Relaxed structures from a DFT study of interstitial H in amorphous In-Ga-Zn oxide (In:Ga:Zn = 1:1:4)

They can include metastable forms and reference structures, such as a clean host or a free molecule. Learned potentials proposed many of the starting structures, and made any amorphous part.

A periodic cell (Ga12HIn12O84Zn48, charge -1), relaxed in r2SCAN:
157
Lattice="12.5209 0 0 0 12.5209 0 0 0 12.5209" pbc="T T T"
O 5.947 4.461 0.126
Zn 11.92 8.092 0.149
Zn 7.7 10.629 0.23
Zn 11.195 2.074 0.29
Ga 7.412 7.664 0.335
O 8.684 9 0.299
O 3.034 3.651 0.448
O 5.279 1.107 0.628
In 9.872 5.307 0.611
O 5.804 8.474 0.704
Ga 3.646 1.911 0.77
O 8.428 3.799 0.874
In 2.123 9.465 0.954
O 0.383 2.681 1.161
In 1.101 0.509 1.334
O 0.796 5.446 1.289
O 8.246 6.509 1.56
O 12.412 8.556 1.938
O 10.945 11.249 1.95
O 7.431 11.291 2.014
In 9.27 12.484 2.015
Zn 6.262 0.383 2.089
O 10.428 1.729 2.06
In 6.676 4.757 2.052
O 1.894 11.195 2.056
O 2.905 8.037 2.199
Ga 12.434 4.178 2.259
O 2.832 1.357 2.353
Zn 1.309 6.939 2.423
O 10.704 4.799 2.512
Zn 8.924 2.883 2.579
In 4.908 8.288 2.674
Ga 11.336 9.726 2.815
O 7.85 1.226 2.951
O 5.54 6.254 3.021
Zn 8.626 7.674 3.053
O 5.03 3.559 3.236
Zn 3.342 11.66 3.264
O 0.387 0.627 3.501
O 4.995 0.243 3.632
O 8.021 4.248 3.642
O 6.835 8.536 3.583
O 9.67 9.259 3.615
Zn 7.757 10.199 3.562
Zn 11.391 1.787 3.849
Zn 1.825 2.093 3.789
O 0.358 3.368 3.882
O 0.568 6.567 4.149
Ga 4.9 2.016 4.168
Zn 4.317 5.196 4.176
Zn 9.749 5.21 4.186
O 4.398 10.068 4.186
O 12.194 10.064 4.456
H 3.788 7.074 4.608
Zn 6.629 6.927 4.708
Ga 0.526 11.714 4.674
O 8.675 6.736 4.778
Zn 8.227 0.964 4.883
O 9.876 2.066 4.926
Zn 5.631 11.399 4.988
O 7.583 11.413 5.029
Zn 0.273 8.194 5.09
O 2.331 11.634 5.088
O 3.273 2.002 5.259
O 6.371 2.133 5.337
Zn 7.027 3.975 5.287
O 2.735 4.776 5.35
In 0.511 4.884 5.37
Zn 10.255 9.32 5.459
O 5.714 5.402 5.7
Zn 3.128 9.838 5.709
O 10.936 4.894 5.791
Zn 2.858 6.808 5.981
O 12.173 12.445 6.117
O 1.841 8.489 6.179
Zn 3.198 0.289 6.404
Zn 9.906 3.307 6.388
O 11.256 7.997 6.365
Ga 2.757 3.324 6.48
O 8.238 4.403 6.732
Zn 8.388 6.364 6.664
O 5.126 12.513 6.682
O 0.898 3.115 6.841
O 8.152 0.67 6.926
Zn 8.107 11.201 6.916
Ga 6.399 1.307 7.014
O 6.822 7.583 6.971
O 9.961 10.425 7.09
O 0.886 5.93 7.262
Ga 5.543 6.276 7.34
Zn 0.386 1.322 7.377
In 11.248 6.206 7.5
Ga 11.559 11.367 7.511
O 3.904 6.962 7.603
O 3.527 10.379 7.672
Zn 0.857 8.262 7.912
O 2.187 0.673 8.019
O 0.284 10.216 8.101
O 6.735 10.628 8.147
O 9.782 2.742 8.248
O 3.211 3.558 8.229
Zn 9.622 0.867 8.289
O 6.276 2.525 8.309
O 9.331 6.731 8.287
Zn 10.178 8.704 8.391
Zn 4.99 11.464 8.441
Zn 7.896 3.556 8.473
Zn 1.936 11.213 8.493
O 11.618 0.397 8.612
Zn 3.752 8.623 8.617
Zn 6.903 8.696 8.556
In 1.166 4.375 8.782
O 6.11 5.467 8.916
Zn 5.035 3.83 9.002
O 11.597 4.849 9.087
O 11.78 7.762 9.09
O 2.039 8.452 9.481
O 8.661 9.075 9.577
O 9.017 12.168 9.6
Zn 8.28 6.12 9.764
O 5.345 8.584 9.804
In 2.945 1.727 9.87
Zn 7.736 10.813 9.859
O 4.354 0.056 9.97
In 10.444 3.509 10.119
O 1.04 2.657 10.199
O 8.463 4.247 10.267
O 1.322 11.495 10.335
Zn 12.482 0.506 10.441
Zn 0.59 9.588 10.397
Zn 11.891 6.342 10.454
Zn 5.553 6.726 10.465
O 4.394 3.075 10.645
O 1.186 5.519 10.63
Zn 2.335 7.123 10.898
O 10.47 1.664 11.024
Ga 8.916 0.684 11.094
O 7.363 1.594 11.2
O 3.939 6.117 11.237
O 7.335 6.859 11.22
Zn 9.669 8.658 11.191
Zn 5.772 0.486 11.326
O 6.489 11.064 11.328
Zn 3.003 11.725 11.335
O 11.368 9.661 11.435
Zn 5.226 9.502 11.589
Zn 7.356 3.419 11.781
Ga 4.288 4.456 11.908
O 10.602 6.886 11.852
O 11.268 4.102 12.014
O 1.215 8.316 12.005
O 2.561 0.965 12.082
In 1.054 4.009 12.121
O 3.605 10.22 12.243
O 12.21 0.25 12.373
Zn 11.064 11.212 12.468
O 9.207 12.021 12.476

A periodic cell (Ga12HIn12O84Zn48, charge -1), relaxed in HSE06:
157
Lattice="12.5209 0 0 0 12.5209 0 0 0 12.5209" pbc="T T T"
O 5.941 4.441 0.145
Zn 11.925 8.113 0.161
Zn 7.711 10.633 0.235
Zn 11.204 2.081 0.289
Ga 7.42 7.661 0.317
O 8.679 8.999 0.267
O 3.033 3.646 0.431
O 5.267 1.098 0.632
In 9.888 5.318 0.619
O 5.816 8.469 0.701
Ga 3.642 1.911 0.767
O 8.44 3.827 0.864
In 2.177 9.47 0.941
O 0.382 2.693 1.159
In 1.114 0.51 1.33
O 0.817 5.442 1.3
O 8.253 6.52 1.549
In 6.684 4.773 2.046
O 12.372 8.528 1.968
O 1.915 11.196 2.022
O 10.919 11.238 1.962
O 7.441 11.296 2.013
In 9.268 12.487 2.004
Zn 6.256 0.379 2.097
O 10.42 1.727 2.052
O 2.917 8.05 2.201
O 2.814 1.375 2.341
Ga 12.441 4.186 2.258
Zn 1.294 6.958 2.43
Zn 8.904 2.874 2.548
O 10.718 4.818 2.507
In 4.918 8.265 2.656
Ga 11.317 9.72 2.824
O 7.858 1.216 2.942
O 5.549 6.251 3.01
Zn 8.607 7.672 3.061
O 5.03 3.557 3.248
Zn 3.335 11.628 3.281
O 0.384 0.615 3.499
O 4.978 0.252 3.63
O 8.016 4.238 3.62
O 6.818 8.543 3.579
O 9.658 9.259 3.627
Zn 7.757 10.2 3.562
Zn 11.389 1.795 3.829
Zn 1.815 2.09 3.787
O 0.353 3.375 3.879
Ga 4.888 2.018 4.174
Zn 4.318 5.194 4.174
Zn 9.743 5.199 4.181
O 0.592 6.568 4.174
O 4.392 10.07 4.201
O 12.18 10.067 4.46
H 3.801 7.08 4.594
Zn 6.614 6.944 4.719
Ga 0.515 11.715 4.682
O 8.654 6.715 4.766
Zn 8.229 0.969 4.88
O 9.888 2.05 4.935
Zn 5.622 11.412 4.989
O 7.572 11.416 5.025
Zn 0.26 8.186 5.117
O 2.317 11.629 5.093
O 3.263 2.009 5.265
O 6.364 2.13 5.332
Zn 7.016 3.977 5.265
O 2.721 4.776 5.35
In 0.502 4.88 5.372
Zn 10.274 9.348 5.463
O 5.71 5.405 5.698
Zn 3.12 9.835 5.724
O 10.935 4.898 5.795
Zn 2.845 6.804 5.973
O 12.185 12.434 6.134
O 1.831 8.485 6.194
Zn 3.195 0.294 6.402
Zn 9.908 3.303 6.388
O 11.229 7.993 6.382
Ga 2.737 3.331 6.479
O 5.122 0.002 6.686
O 8.231 4.383 6.713
Zn 8.388 6.343 6.656
O 0.888 3.109 6.841
O 8.146 0.677 6.927
Zn 8.105 11.214 6.908
Ga 6.399 1.311 7.005
O 6.828 7.575 6.964
O 9.967 10.447 7.086
O 0.869 5.899 7.268
Ga 5.54 6.284 7.33
Zn 0.394 1.315 7.39
In 11.254 6.191 7.511
Ga 11.563 11.368 7.527
O 3.91 6.981 7.58
O 3.523 10.383 7.683
Zn 0.853 8.265 7.936
O 2.196 0.676 8.026
O 0.276 10.217 8.125
O 6.74 10.633 8.147
O 3.193 3.565 8.222
Zn 9.626 0.872 8.291
O 6.272 2.524 8.298
O 9.786 2.744 8.253
O 9.335 6.702 8.276
Zn 10.183 8.678 8.359
Zn 4.991 11.468 8.437
Zn 7.899 3.542 8.457
Zn 6.903 8.703 8.542
Zn 1.93 11.221 8.499
O 11.621 0.393 8.621
Zn 3.744 8.621 8.621
In 1.156 4.359 8.788
O 6.09 5.472 8.902
Zn 5.026 3.826 8.983
O 11.597 4.829 9.095
O 11.775 7.734 9.087
O 2.039 8.443 9.499
O 8.68 9.065 9.558
O 9.009 12.186 9.606
Zn 8.274 6.11 9.758
O 5.349 8.582 9.794
Zn 7.758 10.804 9.847
In 2.956 1.736 9.876
O 4.359 0.073 9.971
In 10.431 3.51 10.126
O 1.057 2.648 10.199
O 8.459 4.24 10.253
O 1.331 11.498 10.344
Zn 0.608 9.598 10.418
Zn 12.508 0.516 10.45
Zn 11.885 6.319 10.459
Zn 5.545 6.725 10.451
O 4.386 3.093 10.634
O 1.188 5.499 10.633
Zn 2.325 7.11 10.916
O 10.464 1.677 11.031
Ga 8.92 0.689 11.1
O 7.371 1.594 11.223
O 7.329 6.852 11.21
Zn 9.69 8.66 11.179
Zn 5.784 0.483 11.334
O 3.944 6.121 11.258
O 6.512 11.063 11.321
Zn 3.018 11.737 11.328
O 11.381 9.668 11.448
Zn 5.25 9.508 11.582
Zn 7.364 3.427 11.782
Ga 4.292 4.457 11.911
O 10.616 6.886 11.865
O 11.269 4.115 12.008
O 1.229 8.327 12.033
O 2.562 0.967 12.081
In 1.057 4.014 12.13
O 3.623 10.223 12.219
O 12.22 0.256 12.385
Zn 11.069 11.22 12.483
O 9.214 12.029 12.477

A periodic cell (Ga12HIn12O84Zn48, charge -1), relaxed in r2SCAN:
157
Lattice="12.5209 0 0 0 12.5209 0 0 0 12.5209" pbc="T T T"
O 3.027 3.639 0.119
Zn 11.222 2.023 0.248
Zn 11.905 8.042 0.169
Zn 7.671 10.703 0.19
O 5.851 4.605 0.289
Ga 4.077 5.144 0.284
Ga 7.418 7.709 0.327
O 8.666 9.058 0.331
O 5.336 1.116 0.532
Ga 3.729 1.969 0.48
In 9.85 5.296 0.58
O 5.802 8.482 0.719
O 8.371 3.852 0.935
In 2.012 9.416 1.04
O 0.389 2.69 1.086
In 1.216 0.548 1.237
O 0.823 5.427 1.189
O 8.222 6.548 1.581
H 3.613 5.791 1.657
O 12.438 8.718 1.853
In 9.241 0.063 1.976
Zn 6.258 0.427 2.012
O 10.431 1.805 2.033
O 1.968 11.241 2.028
O 7.437 11.338 1.995
O 10.889 11.327 1.989
O 2.935 1.509 2.176
Ga 12.432 4.186 2.179
In 6.719 4.881 2.16
Zn 1.734 6.643 2.352
O 2.935 8.145 2.396
O 10.724 4.868 2.49
Zn 8.951 2.964 2.658
In 4.99 8.409 2.681
Ga 11.362 9.809 2.829
O 7.826 1.314 2.928
Zn 8.623 7.69 3.053
Zn 3.405 11.65 3.223
O 5.165 3.596 3.258
O 5.514 6.394 3.29
O 0.483 0.673 3.41
Zn 7.905 10.249 3.508
O 5.019 0.249 3.592
Zn 1.913 2.137 3.639
O 6.921 8.599 3.641
O 9.732 9.236 3.593
O 8.092 4.415 3.73
Zn 11.441 1.754 3.811
O 0.411 3.383 3.794
O 0.758 6.468 4.016
Ga 4.969 2.016 4.128
Zn 9.825 5.319 4.211
O 4.471 10.058 4.167
Zn 4.397 5.103 4.253
O 12.413 10.057 4.337
Ga 0.613 11.739 4.564
Zn 8.259 0.968 4.85
O 9.888 2.134 4.842
Zn 0.483 8.197 4.813
O 8.89 6.98 4.941
Zn 6.632 7.105 4.907
Zn 5.696 11.412 4.94
O 7.636 11.444 4.974
O 2.403 11.651 5.049
O 3.331 2.066 5.199
O 6.425 2.124 5.322
Zn 7.043 3.972 5.319
In 0.515 4.845 5.3
O 2.832 4.861 5.4
Zn 10.09 8.733 5.448
Zn 3.162 9.834 5.685
O 10.959 4.893 5.79
O 5.721 5.382 5.771
O 12.093 12.498 5.905
O 1.981 8.372 6.048
O 11.585 7.896 6.221
Zn 3.256 0.325 6.338
Zn 9.912 3.291 6.386
Zn 2.597 6.589 6.448
Ga 2.809 3.325 6.486
O 5.167 12.501 6.636
O 0.939 3.084 6.748
Zn 8.374 6.293 6.736
O 8.252 4.387 6.769
Zn 8.164 11.143 6.848
O 8.2 0.627 6.888
Ga 6.452 1.283 7.002
O 6.795 7.49 7.014
O 9.96 10.229 7.003
Zn 0.365 1.272 7.247
O 0.922 5.818 7.24
Ga 11.515 11.321 7.244
Ga 5.534 6.139 7.449
In 11.292 6.242 7.478
O 3.542 10.323 7.609
O 3.959 6.959 7.685
O 0.388 10.313 7.706
Zn 0.772 8.426 7.751
O 2.166 0.665 7.91
O 6.77 10.563 8.065
O 9.763 2.733 8.244
Zn 9.641 0.842 8.261
O 6.293 2.515 8.271
O 3.217 3.566 8.254
O 9.371 6.79 8.291
Zn 1.951 11.21 8.408
Zn 5.019 11.384 8.361
O 11.584 0.301 8.456
Zn 7.867 3.576 8.544
Zn 10.13 8.771 8.48
Zn 6.882 8.663 8.588
Zn 3.749 8.64 8.662
In 1.146 4.289 8.768
O 6.029 5.319 9.018
O 11.769 7.844 9.039
O 11.579 4.869 9.051
Zn 5.021 3.647 9.272
O 1.962 8.457 9.379
O 8.611 9.081 9.642
O 8.951 12.189 9.582
In 2.878 1.572 9.807
O 5.344 8.529 9.826
Zn 7.661 10.842 9.836
Zn 8.443 6.195 9.866
O 4.273 12.341 9.877
O 0.996 2.602 10.134
In 10.438 3.507 10.1
O 1.264 11.444 10.232
O 8.482 4.306 10.312
Zn 12.376 0.414 10.366
Zn 11.902 6.389 10.4
Zn 5.552 6.634 10.509
Zn 0.625 9.551 10.463
O 1.166 5.527 10.552
O 4.539 2.462 10.66
Zn 2.316 7.146 10.822
O 10.526 1.62 10.945
Ga 8.902 0.726 11.063
Zn 5.676 0.752 11.095
O 7.401 1.718 11.157
O 7.343 6.844 11.247
Zn 9.671 8.737 11.24
O 3.908 6.244 11.344
O 6.443 11.075 11.306
Zn 2.986 11.595 11.278
O 11.373 9.681 11.449
Zn 5.191 9.528 11.585
O 10.575 6.887 11.813
Zn 7.233 3.498 11.87
O 2.56 0.863 12
In 1.039 3.981 12.01
O 11.239 4.091 11.992
O 1.194 8.263 11.995
O 3.487 10.068 12.217
O 12.237 0.224 12.346
Zn 11.063 11.218 12.519
O 9.205 12.072 12.451

A periodic cell (Ga12HIn12O84Zn48, charge -1), relaxed in HSE06:
157
Lattice="12.5209 0 0 0 12.5209 0 0 0 12.5209" pbc="T T T"
Zn 11.056 11.22 0.014
O 3.039 3.638 0.119
Zn 11.23 2.033 0.238
Zn 11.907 8.07 0.175
Zn 7.677 10.693 0.2
O 5.863 4.605 0.307
Ga 4.089 5.14 0.3
Ga 7.423 7.699 0.314
O 8.667 9.045 0.321
O 5.317 1.126 0.535
Ga 3.71 1.967 0.508
In 9.873 5.304 0.585
O 5.817 8.475 0.727
O 8.391 3.878 0.922
In 2.034 9.418 1.044
O 0.392 2.697 1.074
In 1.213 0.544 1.237
O 0.845 5.42 1.195
O 8.228 6.55 1.573
H 3.645 5.771 1.689
O 12.437 8.727 1.868
In 9.238 0.069 1.961
Zn 6.253 0.428 2.009
O 10.424 1.805 2.02
O 1.973 11.243 2.01
O 7.446 11.348 1.994
O 10.865 11.323 2.001
O 2.906 1.514 2.178
Ga 12.439 4.187 2.168
In 6.73 4.898 2.156
Zn 1.703 6.665 2.372
O 2.95 8.139 2.38
O 10.742 4.883 2.481
Zn 8.932 2.956 2.625
In 4.996 8.394 2.67
Ga 11.36 9.815 2.838
O 7.834 1.305 2.917
Zn 8.609 7.705 3.041
Zn 3.395 11.625 3.239
O 5.178 3.587 3.267
O 5.53 6.397 3.282
O 0.474 0.663 3.414
Zn 7.899 10.257 3.509
O 5.006 0.255 3.585
O 6.91 8.61 3.633
O 9.728 9.238 3.592
Zn 1.897 2.127 3.652
O 8.093 4.406 3.711
Zn 11.434 1.766 3.787
O 0.403 3.39 3.787
O 0.742 6.477 4.038
Ga 4.965 2.014 4.137
Zn 4.407 5.099 4.24
Zn 9.822 5.312 4.202
O 4.462 10.051 4.17
O 12.404 10.065 4.343
Ga 0.606 11.741 4.575
Zn 8.262 0.967 4.847
O 9.896 2.113 4.852
O 8.871 6.969 4.922
Zn 6.643 7.111 4.901
Zn 0.456 8.2 4.852
Zn 5.683 11.421 4.939
O 7.623 11.445 4.975
O 2.394 11.652 5.057
O 3.328 2.07 5.203
O 6.424 2.117 5.319
Zn 7.037 3.97 5.301
In 0.5 4.843 5.292
O 2.82 4.867 5.371
Zn 10.071 8.726 5.441
Zn 3.154 9.832 5.698
O 10.958 4.897 5.79
O 5.727 5.388 5.76
O 12.11 12.482 5.932
O 1.96 8.379 6.069
O 11.546 7.887 6.238
Zn 3.253 0.332 6.346
Zn 9.914 3.288 6.381
Zn 2.581 6.586 6.436
Ga 2.787 3.345 6.464
O 5.165 12.507 6.641
O 0.93 3.08 6.734
O 8.25 4.374 6.749
Zn 8.381 6.279 6.729
Zn 8.159 11.146 6.847
O 8.199 0.624 6.89
Ga 6.457 1.279 6.994
O 6.811 7.487 7.008
O 9.96 10.234 7.002
O 0.917 5.798 7.23
Zn 0.371 1.267 7.263
Ga 11.515 11.313 7.257
Ga 5.536 6.152 7.43
In 11.302 6.226 7.487
O 3.972 6.99 7.625
O 3.536 10.332 7.618
Zn 0.775 8.423 7.783
O 0.366 10.305 7.766
O 2.172 0.671 7.928
O 6.772 10.565 8.071
O 9.773 2.734 8.246
O 3.203 3.612 8.215
Zn 9.639 0.846 8.269
O 6.302 2.508 8.261
O 9.381 6.764 8.28
Zn 1.945 11.215 8.419
Zn 5.017 11.386 8.367
O 11.581 0.291 8.467
Zn 7.878 3.562 8.526
Zn 10.139 8.747 8.456
Zn 6.878 8.667 8.583
Zn 3.743 8.634 8.653
In 1.157 4.292 8.771
O 6.006 5.33 8.997
O 11.769 7.811 9.037
O 11.592 4.849 9.05
Zn 4.999 3.645 9.209
O 1.972 8.446 9.399
O 8.631 9.066 9.628
O 8.937 12.205 9.591
In 2.872 1.563 9.829
O 5.339 8.52 9.815
Zn 7.68 10.827 9.835
Zn 8.437 6.189 9.857
O 4.28 12.35 9.889
O 1.03 2.625 10.135
In 10.437 3.508 10.099
O 8.488 4.302 10.291
O 1.282 11.445 10.251
Zn 12.367 0.374 10.373
Zn 11.9 6.366 10.407
Zn 5.539 6.628 10.498
Zn 0.646 9.556 10.482
O 4.523 2.481 10.617
O 1.172 5.518 10.556
O 10.512 1.631 10.948
Zn 2.312 7.139 10.85
Ga 8.894 0.731 11.069
Zn 5.66 0.81 11.092
O 7.403 1.726 11.179
O 7.338 6.844 11.235
Zn 9.68 8.737 11.237
O 6.465 11.035 11.304
Zn 3.01 11.6 11.293
O 3.913 6.255 11.378
O 11.378 9.688 11.456
Zn 5.199 9.519 11.587
O 10.591 6.885 11.83
Zn 7.254 3.519 11.868
O 2.56 0.866 12.01
In 1.058 3.983 12.01
O 11.245 4.103 11.979
O 1.201 8.278 12.015
O 3.497 10.067 12.226
O 12.236 0.224 12.354
O 9.204 12.078 12.452

A periodic cell (Ga12HIn12O84Zn48, charge -1), relaxed in r2SCAN:
157
Lattice="12.5209 0 0 0 12.5209 0 0 0 12.5209" pbc="T T T"
Zn 11.025 11.15 0.003
O 5.995 4.294 0.051
O 8.807 9.076 0.107
Ga 7.56 7.728 0.234
Zn 11.984 8.207 0.162
Zn 7.702 10.63 0.192
Zn 11.174 1.985 0.253
O 3.007 3.708 0.484
In 9.885 5.386 0.549
O 5.236 1.082 0.608
O 5.982 8.582 0.559
Ga 3.64 1.948 0.756
O 8.524 3.835 0.879
O 0.446 2.578 1.063
In 2.786 9.332 1.146
In 1.136 0.403 1.263
O 0.912 5.331 1.484
O 8.262 6.564 1.536
H 1.861 5.237 1.661
In 6.741 4.751 1.949
In 9.249 0.018 2.01
O 11.56 8.245 2.006
O 2.103 11.168 1.96
O 7.412 11.344 1.952
O 10.905 11.278 1.996
Zn 6.251 0.417 2.068
O 10.475 1.825 2.08
Ga 12.362 3.884 2.199
O 2.854 1.375 2.359
O 5.232 6.031 2.406
O 10.949 5.086 2.453
In 4.845 8.032 2.456
Zn 8.923 2.914 2.648
Zn 12.378 6.683 2.625
O 7.838 1.29 2.902
Ga 11.06 9.74 2.915
Zn 8.286 7.578 3.187
Zn 3.305 11.998 3.211
O 5.268 3.545 3.287
O 0.448 0.58 3.413
Zn 7.565 10.249 3.525
O 8.12 4.405 3.639
O 6.646 8.552 3.552
O 5.036 0.238 3.683
O 9.407 9.375 3.676
Zn 1.845 2.089 3.818
Zn 11.415 1.62 3.923
O 0.324 3.299 3.872
Zn 4.497 5.335 4.131
Ga 5.005 2.035 4.213
Zn 9.828 5.284 4.196
O 0.541 6.664 4.337
O 12.327 10.028 4.265
O 4.169 7.279 4.55
Ga 0.586 11.665 4.6
Zn 8.221 0.955 4.882
O 9.856 2.065 4.859
O 9.03 6.951 4.85
O 7.623 11.519 4.982
O 2.402 11.671 5.048
O 3.343 2.073 5.225
Zn 6.94 4.025 5.186
O 2.689 4.883 5.209
Zn 0.279 8.359 5.218
O 4.763 10.018 5.154
Zn 5.697 11.62 5.245
Zn 5.644 8.325 5.293
O 6.484 2.08 5.369
In 0.528 4.851 5.381
Zn 9.895 8.728 5.397
O 10.958 4.853 5.773
Zn 2.808 6.862 5.939
O 5.357 4.872 5.958
Zn 3.098 9.921 6.023
O 12.167 12.488 5.967
Zn 9.872 3.298 6.335
O 1.833 8.527 6.322
Zn 3.204 0.386 6.391
Ga 2.934 3.504 6.387
Zn 8.206 6.348 6.497
O 11.268 8.048 6.451
O 8.208 4.404 6.629
O 1.024 3.129 6.764
O 6.632 7.545 6.843
O 5.103 0.166 6.862
Zn 8.165 11.206 6.863
O 8.183 0.67 6.98
O 9.941 10.393 7.015
Ga 6.474 1.394 7.111
Zn 0.404 1.357 7.291
O 0.861 5.927 7.264
Ga 5.411 6.126 7.297
Ga 11.52 11.359 7.331
In 11.217 6.189 7.488
O 3.839 6.944 7.627
O 0.31 10.29 7.914
O 2.164 0.684 7.991
O 3.495 10.386 7.96
O 9.242 6.72 8.106
Zn 0.795 8.353 8.053
O 6.752 10.607 8.078
O 9.811 2.774 8.208
O 3.28 3.6 8.175
Zn 10.181 8.738 8.25
Zn 9.659 0.882 8.279
O 6.382 2.56 8.446
Zn 7.956 3.664 8.433
O 11.63 0.385 8.49
Zn 6.876 8.668 8.472
Zn 1.86 11.267 8.522
Zn 5.019 11.47 8.491
In 1.234 4.427 8.719
Zn 3.695 8.552 8.727
O 6.137 5.5 8.91
Zn 5.08 3.847 9.034
O 11.647 4.859 9.095
O 11.699 7.736 9.078
O 8.672 9.018 9.496
O 9.105 12.13 9.592
In 2.966 1.757 9.741
Zn 8.327 6.181 9.678
O 1.978 8.398 9.658
O 5.396 8.526 9.759
Zn 7.802 10.776 9.773
O 4.376 0.145 9.983
O 1.078 2.699 10.084
In 10.506 3.506 10.093
O 8.564 4.297 10.242
Zn 12.326 0.347 10.382
Zn 11.969 6.354 10.43
O 1.314 11.547 10.371
Zn 5.62 6.71 10.496
O 4.285 3.143 10.636
O 1.236 5.505 10.69
Zn 0.922 9.658 10.764
O 10.526 1.633 10.945
Zn 9.832 8.666 11.04
Ga 8.947 0.656 11.062
Zn 2.346 7.11 11.102
O 7.43 1.601 11.227
O 7.427 6.75 11.222
O 6.555 11.127 11.234
Zn 5.818 0.531 11.304
Zn 3.051 11.822 11.335
O 4.009 6.184 11.371
O 11.521 9.684 11.432
Zn 5.324 9.55 11.473
Zn 7.477 3.448 11.712
O 10.704 6.896 11.822
In 1.073 3.801 11.943
Ga 4.314 4.481 11.944
O 3.581 10.15 11.929
O 2.52 1.02 12.097
O 11.325 4.058 12.059
O 12.172 0.2 12.364
O 1.375 8.344 12.384
O 9.239 12.057 12.485

A periodic cell (Ga12HIn12O84Zn48, charge -1), relaxed in HSE06:
157
Lattice="12.5209 0 0 0 12.5209 0 0 0 12.5209" pbc="T T T"
Zn 11.025 11.154 0.025
O 5.988 4.271 0.067
O 8.803 9.069 0.095
Ga 7.565 7.717 0.217
Zn 11.992 8.215 0.178
Zn 7.696 10.617 0.203
Zn 11.182 1.993 0.254
O 3.005 3.699 0.464
O 5.997 8.579 0.547
O 5.223 1.076 0.614
In 9.904 5.389 0.563
Ga 3.631 1.942 0.757
O 8.532 3.857 0.866
O 0.445 2.598 1.061
In 2.8 9.348 1.143
In 1.142 0.404 1.263
O 0.943 5.349 1.502
O 8.27 6.565 1.522
H 1.892 5.24 1.644
In 6.745 4.756 1.94
O 2.102 11.171 1.95
In 9.24 0.016 1.998
O 11.598 8.263 2.025
O 7.415 11.346 1.956
O 10.878 11.276 2.014
Zn 6.244 0.413 2.076
O 10.461 1.812 2.067
Ga 12.394 3.913 2.196
O 2.841 1.38 2.357
O 10.972 5.098 2.446
O 5.264 6.043 2.408
In 4.85 8.031 2.433
Zn 8.908 2.905 2.613
Zn 12.418 6.699 2.638
O 7.844 1.28 2.895
Ga 11.062 9.743 2.929
Zn 8.259 7.57 3.18
Zn 3.289 12.001 3.219
O 5.268 3.547 3.292
O 0.445 0.578 3.415
O 6.637 8.566 3.537
Zn 7.582 10.251 3.527
O 8.127 4.395 3.614
O 5.022 0.253 3.683
O 9.412 9.361 3.677
Zn 1.836 2.091 3.816
Zn 11.409 1.639 3.889
O 0.326 3.315 3.868
Zn 4.508 5.347 4.128
Ga 4.994 2.045 4.219
Zn 9.831 5.274 4.192
O 12.322 10.036 4.276
O 0.538 6.666 4.362
O 4.157 7.287 4.522
Ga 0.578 11.671 4.607
O 9.011 6.931 4.835
Zn 8.222 0.957 4.88
O 9.868 2.045 4.871
O 7.617 11.52 4.985
O 2.392 11.675 5.05
O 3.332 2.077 5.229
Zn 6.95 4.018 5.171
O 2.678 4.879 5.228
Zn 0.275 8.366 5.241
O 4.758 10.025 5.169
Zn 5.691 11.626 5.239
Zn 5.631 8.328 5.271
O 6.476 2.079 5.365
In 0.521 4.858 5.391
Zn 9.885 8.679 5.382
O 10.961 4.856 5.778
O 5.4 4.925 5.929
Zn 2.814 6.869 5.921
Zn 3.092 9.923 6.032
O 12.175 12.475 5.985
Zn 9.883 3.293 6.333
O 1.83 8.522 6.334
Zn 3.204 0.388 6.391
Ga 2.887 3.491 6.391
Zn 8.203 6.338 6.497
O 11.251 8.034 6.457
O 8.215 4.393 6.616
O 1.002 3.121 6.767
O 6.642 7.564 6.833
O 5.102 0.173 6.859
Zn 8.17 11.216 6.863
O 8.178 0.676 6.982
O 9.942 10.401 7.032
Ga 6.473 1.393 7.1
Zn 0.402 1.341 7.304
O 0.841 5.901 7.28
Ga 5.42 6.153 7.281
Ga 11.522 11.348 7.337
In 11.215 6.181 7.501
O 3.851 6.967 7.603
O 0.309 10.284 7.922
O 2.171 0.689 7.996
O 3.489 10.393 7.966
O 9.243 6.703 8.101
Zn 0.793 8.349 8.073
O 6.758 10.622 8.086
O 9.821 2.766 8.21
O 3.264 3.601 8.166
Zn 10.179 8.729 8.243
Zn 9.66 0.877 8.285
O 6.373 2.567 8.423
Zn 7.965 3.637 8.412
O 11.629 0.366 8.5
Zn 6.867 8.685 8.465
Zn 1.852 11.271 8.528
Zn 5.014 11.476 8.485
In 1.219 4.421 8.728
Zn 3.687 8.554 8.727
O 6.124 5.516 8.893
Zn 5.077 3.858 9.006
O 11.637 4.842 9.103
O 11.691 7.718 9.082
O 8.68 9.011 9.496
O 9.096 12.143 9.603
In 2.984 1.773 9.724
Zn 8.306 6.161 9.664
O 1.98 8.386 9.671
O 5.391 8.534 9.756
Zn 7.813 10.772 9.776
O 4.372 0.162 9.985
O 1.109 2.705 10.082
In 10.49 3.502 10.097
O 8.556 4.282 10.223
Zn 12.324 0.318 10.392
Zn 11.956 6.334 10.436
O 1.314 11.534 10.379
Zn 5.609 6.719 10.486
O 4.288 3.156 10.615
O 1.23 5.489 10.696
Zn 0.938 9.648 10.787
O 10.519 1.639 10.953
Zn 9.846 8.669 11.043
Ga 8.946 0.657 11.073
Zn 2.341 7.093 11.117
O 7.434 1.599 11.24
O 7.419 6.744 11.21
O 6.564 11.126 11.238
Zn 5.823 0.526 11.315
Zn 3.05 11.833 11.326
O 4.012 6.172 11.373
Zn 5.322 9.558 11.474
O 11.53 9.688 11.454
Zn 7.478 3.45 11.711
O 10.719 6.892 11.845
In 1.077 3.786 11.93
Ga 4.319 4.472 11.937
O 3.585 10.167 11.936
O 11.327 4.061 12.048
O 2.509 1.017 12.112
O 12.176 0.202 12.378
O 1.39 8.343 12.403
O 9.239 12.056 12.488
